Relaxed structures from a DFT study of the intrinsic stacking fault on (111) in a random zinc-blende Ga0.25In0.75As alloy

They can include metastable forms and reference structures, such as a clean host or a free molecule. Learned potentials proposed many of the starting structures, and made any amorphous part.

The alloy (72 As, 18 Ga and 54 In atoms), relaxed in r2SCAN:
144
Lattice="12.7196 -7.3436 0 0 14.6873 0 2.1199 1.2239 20.7948" pbc="T T T"
Ga 10.668 1.184 0.417
In 2.074 1.272 0.366
In 8.55 4.849 0.441
In 4.163 4.93 0.391
In 12.709 4.862 0.384
Ga 2.062 8.567 0.4
In 6.32 8.565 0.435
In 10.646 8.562 0.415
In 4.209 12.216 0.427
In 8.556 -2.404 0.492
Ga 12.697 -2.372 0.478
In 6.395 1.216 0.475
As 10.605 1.113 2.909
As 2.131 8.613 2.875
As 12.592 -2.398 2.972
As 2.088 1.263 2.988
As 4.236 4.881 3.003
As 12.629 4.982 3.044
As 10.604 8.448 3.048
As 8.49 -2.345 3.133
As 6.358 1.129 3.104
As 8.616 4.915 3.085
As 6.388 8.573 3.055
As 4.342 12.333 3.065
Ga 10.585 -1.198 3.824
In 12.692 2.452 3.811
In 12.68 -4.89 3.931
Ga 6.396 -1.208 3.886
In 4.22 2.434 3.947
In 8.521 2.403 3.907
In 2.09 6.14 3.861
In 6.384 6.089 3.905
Ga 10.604 6.141 3.919
In 4.25 9.832 3.877
In 8.528 9.807 3.943
In 2.124 13.51 3.927
As 10.655 -1.222 6.325
As 6.376 -1.204 6.361
As 12.756 2.48 6.45
As 10.564 6.244 6.422
As 8.459 2.458 6.544
As 2.234 6.036 6.522
As 6.208 6.021 6.537
As 4.256 9.811 6.509
As 12.731 -5.02 6.585
As 4.102 2.509 6.595
As 8.598 9.709 6.585
As 2.148 13.635 6.571
In 12.747 -2.489 7.338
In 8.508 -2.429 7.313
In 10.63 1.22 7.344
In 12.708 4.975 7.322
Ga 10.649 8.553 7.345
In 6.282 1.227 7.404
Ga 2.114 1.272 7.413
Ga 4.222 4.843 7.416
In 8.447 4.951 7.389
In 2.14 8.528 7.377
In 6.364 8.507 7.402
In 4.271 12.287 7.38
As 10.609 8.597 9.833
As 2.236 1.285 9.904
As 4.344 4.791 9.928
As 8.337 -2.356 9.968
As 12.71 -2.426 9.972
As 10.583 1.263 9.981
As 12.719 4.927 9.954
As 8.347 4.971 10.037
As 6.324 8.421 10.042
As 2.131 8.527 10.005
As 4.37 12.264 10.025
As 6.232 1.16 10.067
In 12.762 -4.909 10.81
Ga 6.331 -1.189 10.849
In 10.549 -1.213 10.84
Ga 4.234 2.443 10.808
In 8.404 2.462 10.838
Ga 6.288 6.085 10.832
In 10.564 6.16 10.828
In 8.448 9.804 10.783
In 2.174 13.48 10.822
In 12.744 2.469 10.882
In 2.196 6.038 10.874
In 4.242 9.778 10.916
As 6.346 -1.219 13.316
As 4.12 2.453 13.313
As 6.201 6.192 13.319
As 10.599 6.179 13.449
As 8.478 9.83 13.419
As 12.853 -4.888 13.46
As 10.645 -1.202 13.451
As 8.476 2.504 13.463
As 12.853 2.498 13.517
As 2.234 5.996 13.524
As 2.128 13.288 13.458
As 4.105 9.7 13.557
In 6.261 3.712 14.241
In 10.661 -3.681 14.307
In 4.202 -0.025 14.286
In 8.473 0.01 14.281
In 12.819 -0.011 14.314
Ga 2.157 3.619 14.276
In 10.657 3.707 14.329
Ga 4.194 7.314 14.272
In 8.391 7.349 14.253
In 6.286 11.016 14.293
In 12.789 7.307 14.373
Ga 2.141 10.989 14.376
As 4.212 7.325 16.745
As 2.126 3.456 16.77
As 10.6 -3.693 16.927
As 8.49 0.035 16.904
As 12.762 -0.029 16.93
As 6.342 3.676 16.877
As 8.436 7.368 16.884
As 2.129 11.11 16.883
As 6.209 11.132 16.929
As 4.139 -0.088 16.951
As 10.756 3.766 16.956
As 12.831 7.233 17.015
Ga 2.129 1.141 17.712
In 6.301 1.202 17.747
In 4.158 4.875 17.717
In 6.282 8.619 17.737
In 12.794 -2.518 17.774
In 8.448 -2.436 17.778
In 10.65 1.265 17.787
In 8.51 4.895 17.767
Ga 12.81 4.869 17.793
In 10.638 8.508 17.754
In 2.152 8.612 17.788
Ga 4.161 12.247 17.773
As 2.127 1.192 20.183
As 12.753 4.725 20.285
As 4.222 12.111 20.279
As 8.531 -2.414 20.395
As 12.857 -2.383 20.421
As 6.359 1.239 20.361
As 10.737 1.296 20.415
As 8.458 4.915 20.393
As 4.069 5.005 20.362
As 10.598 8.553 20.37
As 6.212 8.652 20.373
As 2.136 8.568 20.461

The alloy (72 As, 18 Ga and 54 In atoms), relaxed in r2SCAN:
144
Lattice="12.7196 -7.3436 0 0 14.6873 0 -2.1199 1.2239 20.7933" pbc="T T T"
In 10.637 -6.124 0.411
Ga 10.672 1.174 0.42
In 2.061 1.276 0.385
In 4.164 4.94 0.44
Ga -0.031 4.973 0.436
Ga 2.064 8.575 0.403
In 6.314 8.573 0.408
In -0.022 12.2 0.363
In 4.216 12.205 0.435
In 8.561 -2.405 0.511
In 6.395 1.203 0.478
In 8.545 4.853 0.451
As 10.623 1.093 2.916
As -0.139 4.943 2.913
As 2.14 8.625 2.883
As 2.072 1.27 3.011
As 10.601 8.45 3.044
As 6.387 8.59 3.02
As -0.1 12.313 3.015
As 4.356 -2.377 3.075
As 6.37 1.111 3.105
As 4.238 4.91 3.062
As 8.621 4.927 3.097
As 8.506 -2.353 3.16
Ga 10.613 -1.221 3.849
In 2.032 6.148 3.838
In -0.023 9.797 3.82
In 2.117 -1.203 3.87
Ga 6.405 -1.224 3.912
In 4.234 2.427 3.927
In 8.54 2.399 3.875
In -0.066 2.49 3.92
In 6.406 6.139 3.929
Ga 10.626 6.147 3.919
In 4.265 9.813 3.924
In 8.519 -4.898 3.954
As 10.727 -1.301 6.373
As 6.396 -1.247 6.393
As 10.639 6.283 6.424
As 2.137 -1.191 6.492
As 8.527 2.474 6.5
As 1.954 6.041 6.488
As 0.034 9.816 6.463
As -0.138 2.527 6.573
As 4.203 2.468 6.56
As 6.324 6.241 6.57
As 8.492 9.649 6.601
As 4.343 9.698 6.572
In 8.546 -2.488 7.3
In 10.651 1.164 7.338
In 8.515 4.982 7.33
Ga 10.605 -6.095 7.369
In 6.378 1.22 7.351
In 2.028 1.26 7.441
Ga -0.031 4.868 7.373
In 4.168 4.955 7.407
In 2.115 8.508 7.404
Ga 6.398 8.568 7.384
In 4.258 12.225 7.37
In -0.001 12.283 7.37
As 10.723 -6.077 9.872
As 8.492 -2.419 9.942
As 0.096 4.797 9.899
As 6.365 8.621 9.862
As 4.099 -2.364 10.01
As 10.62 1.169 9.974
As 6.338 1.27 9.988
As 8.498 4.934 9.96
As 2.081 8.421 10.043
As 0.112 12.256 10.018
As 1.987 1.17 10.092
As 4.09 4.975 10.051
In 8.543 -4.9 10.793
Ga 2.076 -1.193 10.844
In 6.328 -1.213 10.832
Ga -0.017 2.449 10.796
Ga 2.031 6.085 10.834
In 10.658 6.141 10.846
In 6.325 6.164 10.809
In 4.196 9.801 10.818
In 10.683 -1.305 10.877
In 4.162 2.468 10.854
In 8.517 2.465 10.862
In -0.007 9.772 10.912
As -0.127 2.459 13.306
As 1.952 6.19 13.322
As 2.097 13.467 13.314
As 8.62 -4.886 13.448
As 6.409 -1.203 13.444
As 6.358 6.176 13.436
As 4.229 9.822 13.444
As 10.712 -1.346 13.524
As 4.235 2.504 13.474
As 8.616 2.499 13.503
As 10.609 5.951 13.474
As -0.139 9.699 13.555
In 2.017 3.71 14.244
In 6.425 -3.684 14.294
Ga 10.637 -3.722 14.279
In 4.231 0.004 14.273
In 8.579 -0.006 14.31
In 6.421 3.708 14.327
Ga -0.049 7.315 14.275
In 4.15 7.335 14.257
In 2.038 11.017 14.299
In -0.036 14.672 14.291
Ga 10.619 3.646 14.374
In 8.542 7.311 14.369
As -0.025 7.322 16.745
As 10.614 -3.884 16.772
As 4.253 0.038 16.898
As 8.53 -0.028 16.926
As 2.109 3.672 16.882
As 10.612 3.77 16.88
As 4.2 7.36 16.888
As 6.363 10.989 16.914
As 1.973 11.131 16.934
As 6.515 3.764 16.956
As 8.595 7.232 17.012
As -0.096 14.603 16.955
In -0.071 4.874 17.725
In 6.402 8.505 17.748
Ga 10.61 8.487 17.711
In 2.044 8.615 17.737
In 8.551 -2.519 17.76
In 4.217 -2.432 17.768
In 2.064 1.199 17.76
In 6.416 1.261 17.786
In 10.637 1.274 17.781
In 4.27 4.893 17.785
Ga 8.567 4.866 17.79
Ga -0.075 12.249 17.772
As 10.601 8.538 20.181
As 8.499 4.718 20.283
As -0.018 12.115 20.276
As 4.298 -2.404 20.384
As 8.607 -2.386 20.403
As 2.107 1.235 20.377
As 10.619 1.23 20.45
As 6.498 1.29 20.416
As 4.209 4.913 20.415
As -0.161 5.009 20.37
As 1.965 8.649 20.373
As 6.352 8.552 20.362

The alloy (72 As, 18 Ga and 54 In atoms), relaxed in r2SCAN:
144
Lattice="12.7196 -7.3436 0 0 14.6873 0 0 -2.4479 20.7934" pbc="T T T"
In 2.071 1.256 0.346
In 4.207 -2.467 0.432
Ga 10.673 1.187 0.428
In 8.549 4.846 0.418
In 4.167 4.931 0.44
In 12.708 4.854 0.354
Ga 2.051 8.573 0.391
In 6.31 8.554 0.427
In 10.645 -6.144 0.46
In 8.55 -2.403 0.492
Ga 12.689 -2.379 0.468
In 6.405 1.204 0.483
As 10.616 1.128 2.928
As 2.117 8.635 2.862
As 12.582 -2.399 2.954
As 2.083 1.233 2.962
As 12.633 4.971 3.006
As 6.379 8.564 3.044
As 10.609 -6.27 3.103
As 4.333 -2.342 3.074
As 8.482 -2.332 3.133
As 6.374 1.12 3.113
As 4.249 4.894 3.063
As 8.626 4.914 3.056
Ga 10.582 -1.19 3.814
In 2.063 6.168 3.828
In 8.514 -4.873 3.91
In 12.702 -4.888 3.912
In 2.096 -1.197 3.939
Ga 6.385 -1.211 3.923
In 4.212 2.402 3.908
In 8.524 2.422 3.913
In 12.7 2.478 3.854
In 6.432 6.095 3.941
Ga 10.624 6.074 3.941
In 4.245 9.837 3.853
As 10.644 -1.17 6.31
As 6.324 -1.208 6.412
As 8.527 -4.909 6.537
As 4.076 2.355 6.539
As 10.619 5.98 6.459
As 2.142 6.165 6.473
As 4.248 9.812 6.478
As 0.035 9.956 6.512
As 1.985 -1.154 6.589
As 0.122 2.375 6.557
As 8.45 2.564 6.554
As 6.481 6.03 6.585
In 8.511 -2.39 7.3
In 10.622 1.284 7.318
In 0.012 4.892 7.334
Ga 8.548 4.899 7.348
In 10.66 -6.208 7.352
In 4.174 -2.417 7.409
Ga 2.104 1.175 7.431
In 6.302 1.252 7.383
In 4.236 4.844 7.393
Ga 12.707 4.938 7.364
In 2.125 8.616 7.41
In 6.364 8.553 7.395
As 8.504 4.948 9.836
As 8.464 -2.376 9.949
As 2.226 1.119 9.936
As 10.615 1.243 9.949
As 0.113 12.298 9.87
As 10.607 -6.12 9.982
As 6.218 1.29 10.032
As 4.2 4.751 10.036
As 0 4.865 9.973
As 2.238 8.589 10.047
As 6.209 8.647 10.029
As 4.121 -2.5 10.071
In 8.443 -4.867 10.8
Ga 2.11 -1.232 10.799
Ga 4.167 2.414 10.832
In 8.448 2.489 10.787
In 6.328 6.117 10.808
In 10.659 6.097 10.837
In 0.049 9.818 10.827
In 6.29 -1.206 10.858
In 10.625 -1.205 10.893
In 0.079 2.377 10.864
In 2.11 6.098 10.916
Ga 4.2 9.833 10.857
As 1.993 -1.22 13.307
As 4.082 2.521 13.32
As 4.218 9.802 13.324
As 8.531 -4.864 13.421
As 8.477 2.505 13.418
As 6.357 6.147 13.438
As 6.355 -1.171 13.476
As 10.732 -1.178 13.525
As 0.116 2.329 13.518
As 10.737 6.125 13.479
As 0.004 9.621 13.461
As 1.983 6.024 13.556
In 4.135 0.04 14.236
In 6.359 -3.67 14.278
In 10.699 -3.688 14.32
Ga 0.04 -0.046 14.279
In 8.537 0.043 14.324
Ga 2.074 3.641 14.275
In 6.277 3.665 14.262
In 4.164 7.344 14.29
In 8.541 7.347 14.295
In 2.077 10.996 14.293
In 10.658 3.629 14.373
Ga 0.021 7.318 14.37
As 2.093 3.654 16.747
As 0.012 -0.206 16.775
As 10.645 -3.705 16.935
As 6.379 -3.636 16.901
As 4.222 0.009 16.873
As 6.322 3.696 16.893
As 8.48 7.332 16.918
As 0.012 7.442 16.876
As 4.092 7.461 16.927
As 8.633 0.101 16.952
As 10.708 3.562 17.013
As 2.019 10.936 16.955
In 4.189 -2.468 17.739
In 2.046 1.208 17.732
In 4.162 4.946 17.739
Ga 0.003 12.162 17.706
In 10.672 -6.195 17.785
In 8.537 -2.4 17.784
In 6.385 1.223 17.777
Ga 10.69 1.196 17.784
In 8.523 4.847 17.751
In 0.031 4.945 17.784
Ga 2.046 8.579 17.764
In 6.328 8.582 17.781
As 12.714 4.861 20.175
As 10.63 1.045 20.272
As 2.106 8.44 20.266
As 6.405 -6.091 20.399
As 10.728 -6.076 20.434
As 4.247 -2.435 20.353
As 8.625 -2.376 20.413
As 6.329 1.235 20.405
As 1.957 1.331 20.378
As 8.479 4.884 20.368
As 4.08 4.969 20.377
As 0.01 4.892 20.455

The alloy (72 As, 18 Ga and 54 In atoms), relaxed in r2SCAN:
144
Lattice="12.7196 -7.3436 0 0 14.6873 0 -2.1199 1.2239 20.7936" pbc="T T T"
In 10.651 -6.126 0.432
Ga 10.667 1.174 0.404
In 2.079 1.268 0.365
In 4.179 4.939 0.433
Ga 2.058 8.562 0.395
In 6.311 8.57 0.418
In -0.024 12.198 0.366
In 4.204 12.213 0.443
In 8.549 -2.404 0.496
In 6.389 1.206 0.495
In 8.561 4.857 0.45
Ga -0.028 4.969 0.458
As 10.605 1.103 2.893
As -0.142 4.945 2.943
As 2.12 8.601 2.869
As 2.096 1.256 2.985
As 6.367 8.592 3.034
As -0.115 12.31 3.022
As 4.323 -2.357 3.088
As 8.473 -2.342 3.142
As 6.345 1.122 3.126
As 4.264 4.912 3.056
As 8.641 4.933 3.097
As 10.616 8.458 3.069
Ga 10.575 -1.206 3.814
In 2.06 6.126 3.844
In -0.032 9.787 3.802
In 8.514 -4.882 3.915
In 2.079 -1.198 3.899
Ga 6.378 -1.216 3.921
In 8.525 2.405 3.86
In -0.016 2.473 3.914
In 6.436 6.133 3.929
In 4.223 9.824 3.885
In 4.214 2.447 3.954
Ga 10.631 6.155 3.952
As 10.619 -1.259 6.304
As 6.311 -1.228 6.393
As -0.001 9.76 6.434
As 8.493 2.45 6.476
As 2.121 5.966 6.491
As 10.65 6.282 6.465
As 8.512 9.675 6.54
As 4.173 9.769 6.512
As 1.96 13.544 6.526
As 0.13 2.403 6.558
As 4.123 2.544 6.591
As 6.504 6.205 6.562
In 10.66 -3.705 7.326
In 8.499 -0.043 7.303
In 10.624 3.749 7.29
In 0.008 7.289 7.342
Ga 8.56 7.346 7.339
In 6.358 10.979 7.33
In 4.167 0.021 7.366
Ga -0.008 0.069 7.387
Ga 2.077 3.668 7.423
In 6.366 3.703 7.369
In 4.227 7.287 7.397
In 2.058 11.066 7.397
As 8.505 7.312 9.827
As 0.096 0.102 9.914
As 10.633 3.678 9.914
As 1.989 3.751 9.944
As 10.727 -3.74 9.967
As 4.128 -0.05 10.007
As 8.532 -0.054 9.956
As 6.348 3.627 9.994
As 0.086 7.315 9.988
As 4.081 7.274 10.036
As 6.372 10.969 9.966
As 2.074 11.176 10.036
In 8.548 -4.936 10.823
Ga 2.072 -1.156 10.795
In 6.344 -1.238 10.826
Ga 0.022 2.454 10.792
In 4.142 2.466 10.815
Ga 2.046 6.097 10.827
In 6.344 6.126 10.8
In 10.664 6.14 10.805
In 4.18 9.804 10.848
In 10.678 -1.286 10.906
In 8.53 2.434 10.853
In -0.001 9.792 10.902
As 2.08 -1.202 13.284
As -0.1 2.45 13.314
As 1.972 6.197 13.327
As 6.405 -1.195 13.447
As 4.227 2.516 13.448
As 10.613 5.945 13.448
As 6.374 6.181 13.435
As 8.624 -4.885 13.477
As 8.621 2.489 13.502
As 4.22 9.833 13.477
As 10.711 -1.342 13.553
As -0.142 9.694 13.55
In 6.423 -3.673 14.308
Ga 10.652 -3.726 14.28
In 4.217 0.015 14.251
In 8.572 -0.008 14.332
In 2.026 3.719 14.259
In 6.421 3.707 14.307
Ga -0.039 7.314 14.278
In 4.166 7.339 14.27
In 2.024 11.038 14.292
In -0.042 14.669 14.299
Ga 10.619 3.645 14.366
In 8.556 7.307 14.375
As -0.021 7.326 16.747
As 10.62 -3.883 16.777
As 4.248 0.039 16.879
As 8.52 -0.027 16.943
As 2.112 3.681 16.894
As 6.514 3.764 16.94
As 10.61 3.77 16.874
As 4.208 7.363 16.9
As 6.362 10.999 16.928
As 1.964 11.14 16.929
As 8.596 7.234 17.016
As -0.101 14.601 16.96
In 2.066 1.2 17.746
In -0.07 4.881 17.735
Ga 10.61 8.489 17.716
In 2.048 8.622 17.732
In 8.557 -2.52 17.774
In 4.207 -2.426 17.769
In 6.402 1.267 17.784
In 10.635 1.273 17.777
In 4.28 4.893 17.79
Ga 8.566 4.865 17.781
In 6.407 8.513 17.759
Ga -0.08 12.248 17.779
As 10.606 8.535 20.185
As 8.504 4.716 20.271
As -0.021 12.109 20.284
As 4.284 -2.407 20.387
As 8.61 -2.389 20.42
As 2.121 1.231 20.361
As 10.615 1.22 20.446
As 6.488 1.293 20.413
As 4.226 4.911 20.42
As -0.155 5.009 20.381
As 1.968 8.647 20.367
As 6.362 8.56 20.375

The alloy (72 As, 18 Ga and 54 In atoms), relaxed in r2SCAN:
144
Lattice="12.7196 -7.3436 0 0 14.6873 0 0 -2.4479 20.7944" pbc="T T T"
In 10.647 -6.121 0.44
In 4.205 -2.466 0.425
Ga 10.668 1.18 0.414
In 2.073 1.269 0.36
In 4.177 4.945 0.431
In 8.558 4.857 0.448
In 12.698 4.859 0.367
Ga 2.052 8.561 0.392
In 6.312 8.567 0.418
In 8.541 -2.406 0.504
Ga 12.693 -2.375 0.467
In 6.398 1.205 0.481
As 10.61 1.104 2.906
As 2.115 8.592 2.866
As 12.585 -2.404 2.953
As 2.089 1.246 2.98
As 12.613 4.968 3.022
As 6.377 8.576 3.034
As 10.615 -6.231 3.08
As 4.332 -2.36 3.065
As 8.47 -2.352 3.149
As 6.368 1.109 3.112
As 4.268 4.906 3.05
As 8.641 4.925 3.094
Ga 10.574 -1.213 3.806
In 12.693 2.452 3.813
In 4.228 9.821 3.845
In 8.51 -4.888 3.937
In 12.704 -4.875 3.932
In 2.098 -1.208 3.896
Ga 6.375 -1.223 3.926
In 4.229 2.426 3.902
In 8.529 2.407 3.882
In 2.072 6.121 3.857
In 6.438 6.119 3.94
Ga 10.629 6.146 3.947
As 10.611 -1.263 6.288
As 6.294 -1.229 6.403
As 0.008 9.784 6.449
As 1.992 -1.158 6.523
As 4.147 2.519 6.528
As 8.485 2.463 6.505
As 2.146 5.966 6.507
As 10.645 6.269 6.454
As 4.176 9.774 6.463
As 8.5 -5.01 6.568
As 0.132 2.395 6.581
As 6.504 6.191 6.576
In 6.329 -3.708 7.348
In 10.657 -3.698 7.343
Ga 0.004 0.027 7.345
In 8.488 -0.045 7.284
In 10.624 3.752 7.331
In 0.005 7.291 7.287
Ga 8.561 7.336 7.343
In 4.167 0.039 7.411
Ga 2.132 3.637 7.377
In 6.334 3.692 7.401
In 4.248 7.324 7.401
In 2.096 11.057 7.418
As 0.115 -0.083 9.845
As 8.511 7.296 9.829
As 8.461 -0.052 9.931
As 2.215 3.65 9.875
As 0.011 7.346 9.913
As 6.231 -3.705 9.994
As 10.646 -3.679 9.983
As 6.203 3.609 10.037
As 10.608 3.662 9.966
As 4.194 7.507 10.041
As 4.112 0.077 10.073
As 2.221 11.12 10.069
In 8.454 -4.92 10.762
Ga 2.109 -1.196 10.83
In 0.089 2.378 10.82
In 8.439 2.431 10.813
Ga 4.154 2.454 10.823
In 6.327 6.147 10.81
In 10.663 6.132 10.83
Ga 4.212 9.853 10.843
In 6.289 -1.21 10.853
In 10.628 -1.208 10.888
In 2.11 6.105 10.872
In 0.054 9.795 10.85
As 1.993 -1.206 13.341
As 4.083 2.55 13.322
As 4.214 9.808 13.321
As 8.524 -4.878 13.397
As 8.479 2.49 13.446
As 6.359 6.17 13.447
As 6.353 -1.162 13.479
As 10.731 -1.177 13.526
As 0.12 2.329 13.491
As 1.975 6.02 13.531
As 10.742 6.154 13.48
As 0.01 9.604 13.482
In 4.14 0.063 14.243
In 6.359 -3.668 14.264
In 10.695 -3.697 14.289
Ga 0.041 -0.029 14.297
In 8.538 0.031 14.347
Ga 2.068 3.647 14.271
In 6.284 3.681 14.262
In 4.151 7.348 14.284
In 8.542 7.354 14.316
In 2.077 10.999 14.303
In 10.664 3.641 14.358
Ga 0.021 7.306 14.382
As 2.089 3.653 16.741
As 0.012 -0.201 16.788
As 10.642 -3.708 16.911
As 6.376 -3.638 16.889
As 4.23 0.015 16.881
As 6.324 3.697 16.894
As 8.48 7.328 16.933
As 0.012 7.434 16.885
As 4.082 7.461 16.922
As 8.634 0.091 16.969
As 10.712 3.565 17.005
As 2.019 10.932 16.964
In 4.189 -2.466 17.737
In 2.05 1.211 17.736
In 4.161 4.947 17.73
Ga 0.005 12.163 17.713
In 10.67 -6.185 17.785
In 8.535 -2.415 17.785
In 6.393 1.228 17.789
Ga 10.69 1.199 17.785
In 8.526 4.841 17.758
In 0.025 4.936 17.78
Ga 2.04 8.576 17.777
In 6.321 8.582 17.769
As 12.718 4.868 20.183
As 10.626 1.049 20.276
As 2.097 8.439 20.281
As 6.402 -6.082 20.386
As 10.726 -6.055 20.43
As 4.24 -2.43 20.353
As 8.617 -2.382 20.414
As 6.341 1.244 20.418
As 1.964 1.341 20.382
As 0.009 4.891 20.449
As 8.482 4.889 20.375
As 4.084 4.979 20.365

The alloy (72 As, 18 Ga and 54 In atoms), relaxed in r2SCAN:
144
Lattice="12.7196 -7.3436 0 0 14.6873 0 2.1199 1.2239 20.7947" pbc="T T T"
Ga 10.66 1.175 0.41
In 2.07 1.267 0.364
In 8.559 4.848 0.439
In 4.169 4.94 0.425
In 12.695 4.857 0.382
Ga 2.053 8.56 0.4
In 6.311 8.566 0.406
In 10.645 8.561 0.448
In 4.199 12.215 0.426
In 8.546 -2.41 0.505
Ga 12.688 -2.373 0.465
In 6.395 1.204 0.475
As 10.597 1.104 2.903
As 2.122 8.601 2.875
As 12.581 -2.393 2.954
As 2.096 1.256 2.983
As 4.26 4.911 3.044
As 12.616 4.975 3.041
As 6.384 8.578 3.019
As 6.37 1.113 3.104
As 8.65 4.917 3.083
As 10.617 8.459 3.088
As 4.327 12.326 3.067
As 8.479 -2.355 3.151
Ga 10.573 -1.204 3.827
In 12.681 2.445 3.797
In 12.707 -4.865 3.924
Ga 6.379 -1.224 3.896
In 4.239 2.434 3.903
In 8.523 2.407 3.898
In 2.065 6.128 3.863
In 6.444 6.114 3.899
In 4.245 9.818 3.856
In 8.507 9.795 3.945
In 2.102 13.495 3.914
Ga 10.619 6.149 3.959
As 10.604 -1.251 6.319
As 6.297 -1.232 6.362
As 12.695 2.412 6.426
As 4.163 2.524 6.53
As 8.469 2.46 6.525
As 2.135 5.963 6.516
As 6.508 6.176 6.526
As 10.616 6.272 6.47
As 4.203 9.759 6.476
As 1.994 13.552 6.546
As 12.849 -4.938 6.567
As 8.482 9.667 6.579
In 10.643 -3.704 7.326
In 12.728 -0.056 7.346
In 8.458 -0.048 7.308
In 10.617 3.747 7.332
Ga 12.693 7.389 7.334
In 2.076 11.035 7.315
In 4.209 0.041 7.402
Ga 2.142 3.626 7.369
In 6.333 3.715 7.435
In 4.271 7.287 7.373
Ga 8.512 7.329 7.374
In 6.338 11.012 7.367
As 12.712 7.327 9.823
As 2.248 3.586 9.863
As 8.339 7.28 9.879
As 2.141 11.016 9.934
As 10.617 -3.69 9.961
As 8.358 -0.052 9.966
As 12.754 -0.032 9.988
As 10.586 3.649 9.966
As 4.334 7.316 10.011
As 6.314 11.187 10.014
As 4.353 0.1 10.058
As 6.232 3.753 10.087
In 12.791 -4.916 10.802
Ga 6.34 -1.167 10.841
In 10.563 -1.22 10.834
Ga 4.237 2.469 10.84
In 8.411 2.451 10.826
Ga 6.32 6.13 10.823
In 10.556 6.143 10.788
In 8.424 9.791 10.788
In 2.154 13.485 10.807
In 12.751 2.454 10.875
In 2.19 6.034 10.866
In 4.245 9.8 10.903
As 6.338 -1.207 13.32
As 4.121 2.465 13.348
As 6.236 6.223 13.323
As 10.603 6.182 13.424
As 8.463 9.825 13.431
As 12.87 -4.877 13.461
As 10.644 -1.194 13.453
As 8.48 2.504 13.459
As 12.855 2.491 13.518
As 2.238 5.995 13.526
As 2.121 13.288 13.452
As 4.1 9.703 13.55
In 6.275 3.733 14.237
In 10.659 -3.681 14.287
In 4.193 -0.021 14.295
In 8.469 0.013 14.284
In 12.822 -0.015 14.32
Ga 2.161 3.629 14.303
In 10.661 3.713 14.319
Ga 4.204 7.318 14.262
In 8.417 7.354 14.287
In 6.278 11.024 14.294
In 12.787 7.313 14.364
Ga 2.138 10.991 14.371
As 4.215 7.325 16.736
As 2.131 3.465 16.792
As 10.601 -3.691 16.913
As 8.492 0.04 16.903
As 12.767 -0.03 16.935
As 6.351 3.687 16.877
As 10.756 3.769 16.95
As 8.451 7.37 16.911
As 2.132 11.112 16.877
As 6.207 11.137 16.931
As 4.137 -0.086 16.959
As 12.834 7.235 17.008
Ga 2.126 1.143 17.718
In 6.301 1.208 17.742
In 4.17 4.882 17.731
In 6.281 8.621 17.731
In 12.786 -2.518 17.782
In 8.451 -2.432 17.77
In 10.654 1.267 17.782
In 8.515 4.895 17.787
Ga 12.81 4.868 17.784
In 10.652 8.518 17.763
In 2.156 8.615 17.78
Ga 4.159 12.249 17.779
As 2.116 1.19 20.189
As 12.747 4.715 20.274
As 4.211 12.107 20.284
As 8.522 -2.41 20.387
As 12.845 -2.391 20.428
As 6.354 1.237 20.357
As 10.732 1.285 20.41
As 8.457 4.913 20.415
As 4.076 5.008 20.378
As 6.201 8.647 20.365
As 10.603 8.556 20.377
As 2.129 8.564 20.451
